Relaxed structures from a DFT study of interstitial H in a stack of amorphous Ta2O5 between TiN(001) electrodes

They can include metastable forms and reference structures, such as a clean host or a free molecule. Learned potentials proposed many of the starting structures, and made any amorphous part.

A periodic cell (N65O100Ta40Ti65), relaxed in HSE06:
270
Lattice="10.79 0 0 0 10.79 0 -0.1678 -0.109 26.7477" pbc="T T T"
N 1.424 1.347 0.048
N 5.564 2.141 0.025
Ti 1.082 3.462 0.029
N 3.065 3.806 0.042
Ti 2.727 5.827 0.008
N 10.508 9.645 0.014
Ti 5.968 0.022 0.085
N 8.038 0.496 0.091
Ti 10.097 0.845 0.068
Ti 7.666 2.538 0.104
Ti 5.095 4.291 0.069
N 7.216 4.676 0.093
N 0.579 5.476 0.074
N 4.718 6.315 0.087
Ti 6.708 6.679 0.109
Ti 0.132 7.542 0.119
Ti 4.268 8.362 0.126
Ti 8.493 9.317 0.1
Ti 1.756 10.141 0.127
N 3.882 10.481 0.162
Ti 9.665 3.062 2.023
Ti 8.878 7.07 2.024
Ti 6.32 8.846 2.025
N 10.114 0.925 2.122
N 3.474 1.764 2.122
Ti 5.554 2.133 2.108
N 0.991 3.417 2.094
N 5.143 4.231 2.122
N 9.285 5.069 2.12
Ti 0.554 5.521 2.133
N 2.649 5.894 2.116
N 6.779 6.732 2.111
N 0.168 7.567 2.13
Ti 2.258 7.982 2.102
N 8.444 9.212 2.096
Ti 10.537 9.602 2.142
N 1.811 10.054 2.141
N 5.969 0.098 2.169
Ti 8.03 0.546 2.203
Ti 1.425 1.322 2.187
N 7.61 2.575 2.151
Ti 3.073 3.828 2.179
Ti 7.22 4.613 2.159
Ti 4.712 6.297 2.16
N 4.299 8.393 2.182
Ti 3.875 10.495 2.182
Ti 0.119 7.578 4.135
N 1.4 1.341 4.237
N 5.55 2.161 4.24
Ti 7.637 2.553 4.201
N 9.698 3.005 4.199
Ti 0.984 3.393 4.196
N 3.052 3.825 4.227
Ti 5.108 4.281 4.216
N 7.218 4.666 4.211
N 4.716 6.318 4.234
Ti 6.78 6.786 4.225
N 8.88 7.149 4.201
N 2.22 7.976 4.239
N 6.385 8.809 4.229
Ti 8.465 9.235 4.176
Ti 1.781 10.068 4.195
Ti 5.975 0.048 4.308
N 8.043 0.499 4.255
Ti 10.126 0.929 4.276
Ti 3.458 1.792 4.3
Ti 9.302 5.058 4.32
N 0.563 5.495 4.252
Ti 2.651 5.875 4.293
Ti 4.34 8.344 4.254
N 10.524 9.636 4.285
N 3.883 10.468 4.281
Ti 8.027 0.511 6.314
Ti 1.401 1.31 6.28
N 7.637 2.584 6.328
Ti 3.036 3.828 6.279
N 5.127 4.255 6.313
Ti 7.23 4.648 6.261
N 9.268 5.087 6.339
N 2.642 5.912 6.348
Ti 4.725 6.381 6.337
N 6.799 6.749 6.34
Ti 8.857 7.125 6.342
N 0.147 7.56 6.34
Ti 2.206 7.987 6.343
N 1.806 10.056 6.328
N 5.973 0.086 6.376
N 10.115 0.918 6.377
N 3.472 1.759 6.361
Ti 5.601 2.138 6.391
Ti 9.657 3.038 6.351
N 0.966 3.416 6.361
Ti 0.529 5.548 6.368
N 4.308 8.398 6.384
Ti 6.414 8.863 6.372
N 8.457 9.216 6.377
Ti 3.895 10.444 6.38
Ti 10.543 9.56 6.454
Ti 5.15 4.379 8.313
N 7.199 4.655 8.279
Ti 9.219 5.054 8.347
Ti 2.694 5.865 8.348
Ti 6.131 0.046 8.415
N 8.056 0.533 8.446
Ti 10.108 1.012 8.425
N 1.4 1.355 8.391
Ti 3.344 1.91 8.371
N 5.562 2.216 8.444
Ti 7.7 2.643 8.416
Ti 0.926 3.336 8.442
N 3.028 3.846 8.358
N 8.871 7.15 8.41
N 2.229 7.977 8.384
Ti 1.78 10.029 8.423
N 9.701 3.007 8.464
N 4.697 6.316 8.48
Ti 6.761 6.755 8.455
Ti 0.148 7.551 8.51
Ti 4.344 8.281 8.485
N 6.394 8.792 8.491
Ti 8.417 9.152 8.549
N 10.493 9.649 8.468
N 3.9 10.485 8.489
N 0.571 5.454 8.574
O 4.847 4.082 10.337
O 5.828 0.306 10.439
O 3.625 1.717 10.393
O 6.73 6.172 10.402
Ta 5.708 2.266 10.484
O 9.344 5.115 10.483
Ta 10.687 9.478 10.522
O 1.829 10.04 10.496
Ta 3.701 10.554 10.475
O 10.406 0.801 10.631
O 7.376 3.219 10.631
O 0.85 3.426 10.626
O 0.27 7.502 10.604
Ta 0.504 5.572 10.671
O 2.498 5.626 10.734
O 4.278 8.702 10.669
O 8.69 9.22 10.667
Ta 7.719 5.205 11.54
Ta 4.069 5.075 11.723
Ta 0.416 2.023 11.872
O 4.505 6.747 12.317
O 8.217 6.982 12.312
O 5.468 2.02 12.392
O 4.304 10.56 12.492
O 6.036 4.646 12.59
O 0.132 5.275 12.575
Ta 8.329 8.799 12.64
O 10.333 9.334 12.552
O 1.445 0.68 12.658
Ta 4.301 8.581 12.749
O 6.358 9.189 12.752
O 9.744 2.502 12.935
O 2.442 8.827 12.981
O 8.011 0.147 13.133
O 3.404 4.082 13.085
Ta 6.065 0.46 13.231
O 8.359 4.559 13.54
O 1.229 3.174 13.576
Ta 1.068 9.917 13.86
Ta 10.386 4.231 14.063
O 7.091 2.212 14.247
Ta 6.583 4.176 14.419
O 8.698 8.502 14.494
O 10.35 0.242 14.557
O 4.483 8.151 14.588
Ta 8.788 1.217 14.691
O 5.513 0.059 14.944
Ta 2.701 3.814 14.904
O 6.089 5.985 14.886
O 0.519 8.406 14.927
O 9.993 5.929 15.032
O 4.906 3.596 15.265
O 2.069 10.54 15.337
O 3.345 5.597 15.356
O 9.508 2.911 15.494
O 0.933 4.241 15.648
Ta 9.854 7.588 15.734
O 2.862 2.205 15.865
Ta 4.681 6.824 15.918
O 7.871 0.271 15.973
O 7.155 4.143 16.416
O 8.128 7.335 16.809
Ta 6.055 10.597 16.815
Ta 2.154 0.772 16.942
O 0.501 1.588 16.964
O 5.424 8.739 16.973
O 5.766 1.693 17.198
Ta 10.377 3.34 17.325
Ta 5.522 3.501 17.341
O 3.341 7.349 17.281
O 5.675 5.847 17.425
O 9.275 4.932 17.507
O -0.063 7.78 17.522
O 4.07 10.69 17.454
Ta 7.626 5.845 17.692
O 3.699 3.844 17.796
O 1.869 9.748 17.906
Ta 3.66 8.886 18.227
O 1.022 4.038 18.26
O 7.21 10.455 18.343
O 10.058 10.217 18.454
O 9.544 2.663 18.821
O 2.33 1.565 18.87
Ta 0.433 8.77 19.039
O 6.093 3.651 19.115
Ta 2.566 3.725 19.304
O 7.819 6.386 19.494
O 2.396 8.154 19.722
O 4.918 8.918 19.662
Ta 8.57 10.32 19.651
O 2.706 5.396 20.005
O 9.416 8.556 20.007
O 0.341 7.064 20.286
O 1.026 10.362 20.365
O 6.013 1.04 20.462
O 3.847 2.826 20.514
O 9.708 4.819 20.571
Ta 2.112 0.952 20.727
O 9.169 0.963 20.696
Ta 9.281 6.625 20.727
O 1.226 2.942 20.818
Ta 9.398 2.9 20.805
O 7.329 9.541 20.89
Ta 5.712 2.871 20.993
Ta 5.515 10.057 21.033
O 3.645 0.033 21.128
O 7.661 3.16 21.143
Ta 2.153 6.828 21.252
O 5.592 4.531 22.091
O 3.781 6.483 22.135
O 1.106 5.403 22.231
O 8.893 6.83 22.508
O 1.51 1.326 22.631
O 5.508 2.014 22.738
O 9.988 2.966 22.651
O 1.819 8.029 22.709
O 5.46 9.247 22.702
Ta 1.344 3.637 22.806
O 10.346 9.862 22.778
O 3.095 3.914 23.076
Ta 4.632 5.342 23.449
Ta 0.473 0.138 23.755
O 5.807 6.698 24.183
Ta 9.035 6.947 24.514
O 7.863 8.512 24.48
Ta 5.901 8.771 24.535
Ta 5.439 1.933 24.599
O 0.662 3.413 24.622
O 9.028 5.006 24.585
Ta 2.132 7.831 24.594
O 7.499 2.47 24.72
Ta 9.348 3.035 24.681
O 2.814 6.051 24.692
O 0.047 7.405 24.721
O 5.86 -0.026 24.785
O 9.94 1.058 24.761
O 3.604 1.607 24.833
O 5.107 3.961 24.788
O 3.956 8.469 24.782
O 1.606 9.82 24.794
N 8.691 7.046 26.622
Ti 3.263 1.632 26.67
N 9.557 2.895 26.709
Ti 9.078 4.955 26.706
N 2.034 7.859 26.72
N 6.184 8.65 26.654

A periodic cell (HN65O100Ta40Ti65), relaxed in HSE06:
271
Lattice="10.79 0 0 0 10.79 0 -0.1678 -0.109 26.7477" pbc="T T T"
N 1.414 1.33 0.042
N 5.551 2.12 0.016
Ti 1.074 3.453 0.028
N 3.056 3.788 0.032
N 10.494 9.629 0.013
Ti 5.957 0.003 0.073
N 8.022 0.478 0.077
Ti 10.076 0.837 0.052
Ti 7.65 2.504 0.104
Ti 5.075 4.266 0.07
N 7.208 4.659 0.093
N 0.562 5.46 0.069
N 4.704 6.296 0.083
Ti 6.687 6.671 0.092
Ti 0.13 7.506 0.12
Ti 4.252 8.342 0.125
Ti 8.484 9.305 0.088
Ti 1.732 10.126 0.123
N 3.872 10.466 0.158
Ti 9.65 3.043 2.022
Ti 8.861 7.052 2.025
Ti 6.297 8.812 2.017
N 10.098 0.904 2.115
N 3.458 1.746 2.114
Ti 5.535 2.123 2.11
N 7.594 2.556 2.138
N 0.976 3.397 2.088
N 5.13 4.209 2.121
Ti 7.204 4.609 2.145
N 9.27 5.049 2.117
Ti 0.537 5.504 2.131
N 2.634 5.876 2.11
N 6.759 6.71 2.107
N 0.154 7.551 2.126
Ti 2.243 7.975 2.107
N 8.43 9.19 2.086
Ti 10.53 9.589 2.134
N 1.798 10.034 2.136
N 5.956 0.077 2.16
Ti 8.019 0.511 2.188
Ti 1.418 1.294 2.172
Ti 3.058 3.798 2.17
Ti 4.701 6.259 2.153
N 4.281 8.37 2.177
Ti 3.852 10.484 2.173
Ti 0.106 7.534 4.128
N 8.025 0.478 4.242
N 1.377 1.323 4.225
N 5.535 2.138 4.234
Ti 7.622 2.514 4.173
N 9.68 2.98 4.189
Ti 0.968 3.389 4.17
N 3.037 3.804 4.222
Ti 5.098 4.266 4.208
N 7.199 4.637 4.208
N 4.705 6.298 4.233
Ti 6.757 6.766 4.221
N 8.858 7.127 4.201
N 2.2 7.952 4.234
Ti 4.313 8.316 4.245
N 6.371 8.783 4.222
Ti 8.455 9.23 4.158
Ti 1.752 10.039 4.187
Ti 5.968 0.021 4.311
Ti 10.098 0.912 4.28
Ti 3.444 1.766 4.298
Ti 9.265 5.018 4.322
N 0.544 5.469 4.25
Ti 2.647 5.858 4.294
N 10.504 9.611 4.274
N 3.866 10.445 4.269
Ti 7.994 0.484 6.308
Ti 1.409 1.294 6.276
Ti 5.532 2.098 6.344
N 7.617 2.552 6.341
Ti 9.674 3.031 6.306
Ti 3.013 3.803 6.279
N 5.108 4.228 6.311
Ti 7.218 4.614 6.273
N 9.25 5.067 6.34
N 2.62 5.887 6.346
Ti 4.704 6.349 6.346
N 6.78 6.72 6.343
Ti 8.837 7.102 6.335
N 0.128 7.537 6.331
Ti 2.19 7.957 6.333
N 1.787 10.03 6.319
N 5.946 0.055 6.361
N 10.099 0.894 6.359
N 3.454 1.734 6.353
N 0.946 3.395 6.358
Ti 0.505 5.521 6.367
N 4.288 8.37 6.376
Ti 6.392 8.833 6.361
N 8.434 9.194 6.37
Ti 10.524 9.534 6.447
Ti 3.878 10.423 6.368
Ti 5.15 4.347 8.315
N 7.176 4.618 8.311
Ti 9.17 5.011 8.349
Ti 2.686 5.847 8.35
Ti 6.093 0.015 8.384
N 8.036 0.494 8.42
Ti 10.091 0.983 8.403
N 1.373 1.33 8.381
Ti 3.306 1.879 8.358
N 5.54 2.175 8.42
N 9.67 2.98 8.428
Ti 0.91 3.322 8.448
N 3.005 3.817 8.362
N 8.851 7.136 8.394
N 2.208 7.951 8.38
Ti 1.753 9.989 8.409
Ti 7.718 2.572 8.458
N 4.688 6.285 8.498
Ti 6.735 6.736 8.48
Ti 0.124 7.534 8.493
Ti 4.315 8.255 8.478
N 6.377 8.768 8.477
N 10.472 9.629 8.457
N 3.865 10.455 8.479
N 0.546 5.432 8.559
Ti 8.402 9.145 8.553
O 4.909 4.066 10.349
O 5.769 0.255 10.409
O 3.562 1.681 10.371
O 7.425 2.727 10.397
O 6.778 6.258 10.435
Ta 5.647 2.199 10.487
O 9.269 5.11 10.464
Ta 10.663 9.484 10.511
O 1.806 9.998 10.48
Ta 3.671 10.52 10.468
O 10.402 0.796 10.636
O 0.816 3.421 10.603
O 0.238 7.489 10.586
Ta 0.487 5.558 10.668
O 2.494 5.62 10.723
O 4.265 8.683 10.678
O 8.672 9.241 10.685
Ta 4.096 5.112 11.695
Ta 7.827 5.494 11.689
Ta 0.396 2.039 11.889
O 4.543 6.762 12.335
O 5.425 2.044 12.386
O 8.283 7.129 12.403
O 6.15 4.684 12.541
O 0.037 5.268 12.48
O 4.303 10.583 12.488
O 1.464 0.68 12.611
O 10.354 9.4 12.553
Ta 8.391 9.009 12.717
Ta 4.321 8.605 12.765
O 6.367 9.266 12.791
O 9.74 2.544 12.951
O 2.463 8.851 12.999
O 8.022 0.218 13.12
O 3.448 4.144 13.074
Ta 6.049 0.503 13.262
O 1.254 3.087 13.587
O 8.407 4.667 13.633
Ta 1.131 9.996 13.882
Ta 10.577 4.289 14.132
O 7.095 2.26 14.209
H 1.466 5.231 14.152
Ta 6.642 4.236 14.405
O 10.369 0.309 14.537
O 8.738 8.592 14.528
O 4.514 8.202 14.597
Ta 8.828 1.322 14.688
Ta 2.693 3.965 14.903
O 6.1 6.032 14.876
O 0.542 8.5 14.945
O 5.501 0.119 14.965
O 10.161 5.992 15.093
O 4.932 3.655 15.284
O 2.132 10.607 15.334
O 3.402 5.671 15.441
O 9.528 2.967 15.504
Ta 9.921 7.643 15.774
O 2.862 2.281 15.904
O 0.935 4.043 15.857
O 7.88 0.361 15.954
Ta 4.751 6.905 15.959
O 7.18 4.18 16.416
O 8.171 7.333 16.79
Ta 6.093 10.652 16.834
Ta 2.208 0.862 16.947
O 0.504 1.568 17.015
O 5.461 8.775 16.972
O 5.789 1.74 17.204
Ta 10.432 3.341 17.34
Ta 5.52 3.55 17.301
O 3.378 7.394 17.31
O 5.72 5.881 17.44
O 4.11 -0.06 17.476
O 9.301 4.92 17.537
O -0.026 7.821 17.545
Ta 7.673 5.854 17.697
O 3.713 3.905 17.821
O 1.903 9.779 17.921
Ta 3.68 8.932 18.245
O 7.254 10.488 18.345
O 1.008 4.069 18.382
O 10.088 10.252 18.48
O 2.369 1.609 18.886
O 9.578 2.657 18.87
O 6.092 3.673 19.111
Ta 0.475 8.824 19.068
Ta 2.595 3.761 19.325
O 7.863 6.423 19.496
O 4.95 8.945 19.677
Ta 8.602 10.351 19.678
O 2.43 8.193 19.755
O 2.772 5.431 20.043
O 9.459 8.596 20.041
O 0.374 7.085 20.289
O 6.035 1.057 20.444
O 1.067 10.406 20.377
O 3.855 2.829 20.545
O 9.727 4.845 20.607
Ta 9.311 6.651 20.736
Ta 2.155 0.996 20.75
O 9.185 0.969 20.754
Ta 9.42 2.916 20.803
Ta 5.741 2.884 20.946
O 1.254 2.962 20.859
O 7.349 9.565 20.901
Ta 5.536 10.074 21.049
O 7.68 3.179 21.145
O 3.679 0.059 21.157
Ta 2.175 6.848 21.257
O 5.608 4.539 22.084
O 1.121 5.425 22.247
O 3.79 6.511 22.189
O 8.892 6.856 22.514
O 1.531 1.329 22.652
O 5.53 2.016 22.723
O 10.011 2.98 22.666
O 1.816 8.052 22.713
O 5.479 9.225 22.703
Ta 1.349 3.66 22.823
O 10.362 9.861 22.765
O 3.108 3.932 23.089
Ta 4.653 5.326 23.44
Ta 0.479 0.136 23.751
O 5.837 6.68 24.216
Ta 9.025 6.94 24.512
O 7.87 8.524 24.503
Ta 5.901 8.753 24.536
Ta 5.437 1.926 24.568
O 0.66 3.412 24.64
O 9.013 4.999 24.578
Ta 2.126 7.824 24.584
O 7.498 2.456 24.72
Ta 9.344 3.027 24.669
O 2.769 6.04 24.721
O 0.035 7.391 24.722
O 5.849 -0.037 24.782
O 9.933 1.048 24.75
O 3.6 1.595 24.817
O 5.112 3.945 24.788
O 3.952 8.446 24.779
O 1.595 9.808 24.803
Ti 3.263 1.614 26.648
N 8.68 7.026 26.618
N 9.543 2.877 26.702
Ti 9.058 4.931 26.698
Ti 2.54 5.699 26.743
N 2.019 7.845 26.72
N 6.167 8.635 26.653

A periodic cell (HN65O100Ta40Ti65), relaxed in HSE06:
271
Lattice="10.79 0 0 0 10.79 0 -0.1678 -0.109 26.7477" pbc="T T T"
N 5.561 2.147 0.034
Ti 1.091 3.448 0.04
N 3.066 3.804 0.044
Ti 2.727 5.84 0.028
N 10.51 9.64 0.018
Ti 5.969 0.031 0.093
N 8.04 0.495 0.104
Ti 10.098 0.828 0.081
N 1.421 1.345 0.056
Ti 7.655 2.564 0.112
Ti 5.094 4.287 0.069
N 7.216 4.671 0.093
N 0.579 5.473 0.081
N 4.72 6.318 0.103
Ti 6.718 6.661 0.128
Ti 0.111 7.562 0.125
Ti 4.275 8.38 0.109
Ti 8.495 9.307 0.105
Ti 1.765 10.137 0.133
N 3.884 10.476 0.164
Ti 9.668 3.057 2.032
Ti 8.884 7.072 2.034
Ti 6.317 8.853 2.026
N 10.115 0.926 2.127
N 3.474 1.761 2.128
Ti 5.558 2.124 2.109
N 0.991 3.417 2.099
N 5.143 4.235 2.126
N 9.286 5.07 2.127
Ti 0.559 5.509 2.137
N 2.649 5.889 2.134
N 6.783 6.733 2.114
N 0.173 7.564 2.138
Ti 2.272 7.961 2.081
N 8.444 9.213 2.104
N 1.812 10.055 2.147
N 5.968 0.097 2.177
Ti 8.028 0.549 2.208
Ti 1.422 1.336 2.191
N 7.611 2.573 2.155
Ti 3.068 3.849 2.171
Ti 7.219 4.608 2.17
Ti 4.705 6.314 2.175
N 4.301 8.392 2.187
Ti 10.536 9.609 2.155
Ti 3.878 10.48 2.187
Ti 0.122 7.595 4.141
N 1.4 1.337 4.238
N 5.553 2.162 4.24
Ti 7.631 2.573 4.198
N 9.699 3.008 4.204
Ti 0.993 3.385 4.2
N 3.054 3.826 4.228
Ti 5.107 4.267 4.232
N 7.218 4.667 4.216
N 4.718 6.318 4.232
Ti 6.785 6.771 4.22
N 8.883 7.147 4.206
N 2.222 7.98 4.239
N 6.384 8.809 4.227
Ti 8.46 9.219 4.201
Ti 1.784 10.071 4.195
Ti 5.977 0.061 4.307
N 8.043 0.503 4.259
Ti 10.127 0.919 4.273
Ti 3.459 1.79 4.3
Ti 9.306 5.072 4.324
N 0.565 5.498 4.255
Ti 2.652 5.878 4.287
Ti 4.347 8.358 4.287
N 10.525 9.637 4.293
N 3.887 10.468 4.282
Ti 8.035 0.518 6.314
Ti 1.393 1.317 6.279
N 7.638 2.587 6.328
Ti 3.036 3.831 6.286
N 5.129 4.257 6.313
Ti 7.233 4.649 6.262
N 9.272 5.086 6.34
N 2.645 5.914 6.346
Ti 4.726 6.381 6.321
N 6.801 6.752 6.346
Ti 8.861 7.124 6.343
N 0.148 7.561 6.344
N 1.807 10.057 6.326
N 5.977 0.085 6.375
N 10.116 0.92 6.38
N 3.473 1.762 6.353
Ti 5.612 2.136 6.399
Ti 9.657 3.036 6.354
N 0.967 3.418 6.363
Ti 0.535 5.546 6.371
Ti 2.211 7.984 6.351
N 4.309 8.399 6.389
Ti 6.412 8.865 6.376
N 8.461 9.217 6.379
Ti 10.546 9.565 6.447
Ti 3.89 10.449 6.375
Ti 5.155 4.377 8.305
N 7.204 4.655 8.283
Ti 9.223 5.063 8.346
Ti 2.695 5.861 8.346
Ti 6.134 0.056 8.417
N 8.058 0.537 8.446
Ti 10.113 1.015 8.424
N 1.4 1.354 8.394
Ti 3.345 1.911 8.359
N 5.562 2.216 8.439
Ti 7.698 2.645 8.42
Ti 0.938 3.334 8.439
N 3.033 3.853 8.364
N 8.872 7.148 8.414
N 2.226 7.98 8.385
Ti 1.78 10.04 8.421
N 9.706 3.01 8.463
N 4.701 6.32 8.467
Ti 6.766 6.754 8.465
Ti 0.159 7.554 8.518
Ti 4.355 8.287 8.469
N 6.393 8.793 8.5
Ti 8.407 9.147 8.52
N 10.492 9.651 8.467
N 3.904 10.495 8.474
N 0.577 5.454 8.569
O 4.862 4.088 10.337
O 3.634 1.731 10.394
O 6.739 6.169 10.404
Ta 3.684 10.576 10.447
O 5.827 0.305 10.463
Ta 5.715 2.267 10.466
O 9.361 5.118 10.503
Ta 10.685 9.476 10.519
O 1.818 10.049 10.489
O 10.405 0.806 10.64
O 0.864 3.423 10.636
Ta 0.514 5.58 10.647
O 0.268 7.508 10.608
O 4.257 8.71 10.635
O 7.382 3.249 10.666
O 2.512 5.642 10.723
O 8.685 9.226 10.673
Ta 7.72 5.174 11.529
Ta 4.079 5.093 11.704
Ta 0.426 2.018 11.869
O 4.56 6.757 12.267
O 8.219 6.988 12.305
O 5.474 2.033 12.395
O 4.268 10.554 12.48
O 6.036 4.663 12.623
O 0.184 5.273 12.588
Ta 8.309 8.789 12.615
O 10.323 9.329 12.557
O 1.449 0.663 12.652
Ta 4.256 8.578 12.683
O 6.343 9.178 12.724
O 9.752 2.511 12.939
O 2.394 8.794 12.918
O 7.99 0.171 13.124
O 3.393 4.141 13.09
Ta 6.033 0.441 13.17
O 8.389 4.591 13.528
O 1.25 3.125 13.6
Ta 1.059 9.894 13.832
Ta 10.424 4.254 14.056
O 7.125 2.303 14.255
Ta 6.626 4.186 14.42
O 10.348 0.242 14.542
O 4.401 8.154 14.523
O 8.684 8.509 14.502
Ta 8.816 1.255 14.63
O 5.512 0.143 14.901
Ta 2.728 3.783 14.886
O 6.24 6.103 14.895
O 0.537 8.391 14.931
O 9.993 5.932 15.053
O 4.881 3.74 15.241
O 2.079 10.513 15.315
O 3.306 5.696 15.442
O 9.563 2.918 15.49
O 1.014 4.323 15.613
Ta 9.837 7.602 15.718
O 2.905 2.18 15.836
H 2.559 6.169 15.825
Ta 5.077 7.127 15.946
O 7.894 0.362 15.97
O 7.163 4.141 16.416
O 5.918 8.714 16.589
Ta 6.129 10.669 16.762
Ta 2.178 0.738 16.91
O 0.528 1.54 16.929
O 8.197 7.277 16.879
O 5.689 1.738 17.136
O 3.585 7.508 17.248
Ta 5.5 3.559 17.35
Ta 10.37 3.266 17.351
O 4.12 10.517 17.43
O 5.73 5.845 17.455
O -0.047 7.777 17.517
O 9.299 4.857 17.553
Ta 7.666 5.788 17.741
O 3.676 3.88 17.785
O 1.792 9.783 17.928
O 1.024 3.986 18.234
Ta 3.519 8.901 18.401
O 9.965 10.191 18.44
O 7.165 10.525 18.358
O 2.363 1.543 18.832
O 9.555 2.573 18.838
O 6.082 3.631 19.111
Ta 0.348 8.764 19.05
Ta 2.564 3.732 19.31
O 7.798 6.339 19.541
O 4.954 8.874 19.613
Ta 8.516 10.314 19.673
O 2.301 8.165 19.756
O 2.661 5.411 19.975
O 9.373 8.537 20.02
O 0.298 7.038 20.288
O 0.944 10.397 20.339
O 6.014 1.014 20.529
O 3.837 2.816 20.504
O 9.692 4.781 20.586
Ta 2.084 0.942 20.679
O 9.116 0.931 20.738
O 1.217 2.919 20.791
Ta 9.379 2.871 20.826
Ta 9.26 6.593 20.756
O 7.286 9.457 20.856
O 3.595 -0.056 20.985
Ta 5.691 2.882 21.044
Ta 5.501 10.041 21.038
O 7.641 3.149 21.148
Ta 2.077 6.766 21.338
O 5.564 4.527 22.094
O 3.752 6.45 22.118
O 1.077 5.352 22.245
O 8.885 6.807 22.531
O 1.535 1.321 22.616
O 9.98 2.917 22.655
O 1.78 8 22.731
O 5.44 9.286 22.712
O 5.466 2.022 22.756
Ta 1.352 3.558 22.822
O 10.359 9.867 22.777
O 3.084 3.883 23.075
Ta 4.61 5.364 23.484
Ta 0.481 0.141 23.758
O 5.792 6.703 24.171
Ta 9.032 6.936 24.54
O 7.86 8.5 24.49
Ta 5.425 1.929 24.63
O 0.673 3.374 24.622
O 9.043 4.989 24.593
Ta 5.898 8.788 24.572
O 7.495 2.468 24.721
Ta 9.338 3.018 24.698
O 2.861 6.039 24.662
O 0.043 7.401 24.738
Ta 2.134 7.822 24.65
O 5.865 -0.021 24.791
O 9.942 1.045 24.772
O 3.596 1.6 24.842
O 5.098 3.967 24.79
O 3.955 8.473 24.771
O 1.61 9.822 24.787
N 8.682 7.043 26.641
Ti 3.259 1.635 26.693
N 9.556 2.889 26.718
Ti 9.096 4.959 26.711
N 2.032 7.858 26.729
N 6.196 8.651 26.675
